Relaxed structures from a DFT study of these cases:
- dissolved Ag in Cu (Fm-3m)
- Ag on Cu's site in Cu (Fm-3m)
- Ag migration by the vacancy mechanism in Cu (Fm-3m)

They can include metastable forms and reference structures, such as a clean host or a free molecule. Learned potentials proposed many of the starting structures, and made any amorphous part.

The perfect supercell (Cu108), relaxed in r2SCAN:
108
Lattice="0 0 10.7276 10.7276 0 0 0 10.7276 0" pbc="T T T"
Cu 3.57 -0.001 0
Cu 7.146 -0.001 0
Cu 10.722 -0.001 0
Cu 1.782 1.787 0
Cu 5.358 1.787 0
Cu 8.934 1.787 0
Cu 3.57 3.575 0
Cu 7.146 3.575 0
Cu 10.722 3.575 0
Cu 1.782 5.363 0
Cu 5.358 5.363 0
Cu 8.934 5.363 0
Cu 3.57 7.151 0
Cu 7.146 7.151 0
Cu 10.722 7.151 0
Cu 1.782 8.939 0
Cu 5.358 8.939 0
Cu 8.934 8.939 0
Cu 1.782 -0.001 1.788
Cu 5.358 -0.001 1.788
Cu 8.934 -0.001 1.788
Cu 3.57 1.787 1.788
Cu 7.146 1.787 1.788
Cu 10.722 1.787 1.788
Cu 1.782 3.575 1.788
Cu 5.358 3.575 1.788
Cu 8.934 3.575 1.788
Cu 3.57 5.363 1.788
Cu 7.146 5.363 1.788
Cu 10.722 5.363 1.788
Cu 1.782 7.151 1.788
Cu 5.358 7.151 1.788
Cu 8.934 7.151 1.788
Cu 3.57 8.939 1.788
Cu 7.146 8.939 1.788
Cu 10.722 8.939 1.788
Cu 3.57 -0.001 3.576
Cu 7.146 -0.001 3.576
Cu 10.722 -0.001 3.576
Cu 1.782 1.787 3.576
Cu 5.358 1.787 3.576
Cu 8.934 1.787 3.576
Cu 3.57 3.575 3.576
Cu 7.146 3.575 3.576
Cu 10.722 3.575 3.576
Cu 1.782 5.363 3.576
Cu 5.358 5.363 3.576
Cu 8.934 5.363 3.576
Cu 3.57 7.151 3.576
Cu 7.146 7.151 3.576
Cu 10.722 7.151 3.576
Cu 1.782 8.939 3.576
Cu 5.358 8.939 3.576
Cu 8.934 8.939 3.576
Cu 1.782 -0.001 5.364
Cu 5.358 -0.001 5.364
Cu 8.934 -0.001 5.364
Cu 3.57 1.787 5.364
Cu 7.146 1.787 5.364
Cu 10.722 1.787 5.364
Cu 1.782 3.575 5.364
Cu 5.358 3.575 5.364
Cu 8.934 3.575 5.364
Cu 3.57 5.363 5.364
Cu 7.146 5.363 5.364
Cu 10.722 5.363 5.364
Cu 1.782 7.151 5.364
Cu 5.358 7.151 5.364
Cu 8.934 7.151 5.364
Cu 3.57 8.939 5.364
Cu 7.146 8.939 5.364
Cu 10.722 8.939 5.364
Cu 3.57 -0.001 7.152
Cu 7.146 -0.001 7.152
Cu 10.722 -0.001 7.152
Cu 1.782 1.787 7.152
Cu 5.358 1.787 7.152
Cu 8.934 1.787 7.152
Cu 3.57 3.575 7.152
Cu 7.146 3.575 7.152
Cu 10.722 3.575 7.152
Cu 1.782 5.363 7.152
Cu 5.358 5.363 7.152
Cu 8.934 5.363 7.152
Cu 3.57 7.151 7.152
Cu 7.146 7.151 7.152
Cu 10.722 7.151 7.152
Cu 1.782 8.939 7.152
Cu 5.358 8.939 7.152
Cu 8.934 8.939 7.152
Cu 1.782 -0.001 8.94
Cu 5.358 -0.001 8.94
Cu 8.934 -0.001 8.94
Cu 3.57 1.787 8.94
Cu 7.146 1.787 8.94
Cu 10.722 1.787 8.94
Cu 1.782 3.575 8.94
Cu 5.358 3.575 8.94
Cu 8.934 3.575 8.94
Cu 3.57 5.363 8.94
Cu 7.146 5.363 8.94
Cu 10.722 5.363 8.94
Cu 1.782 7.151 8.94
Cu 5.358 7.151 8.94
Cu 8.934 7.151 8.94
Cu 3.57 8.939 8.94
Cu 7.146 8.939 8.94
Cu 10.722 8.939 8.94
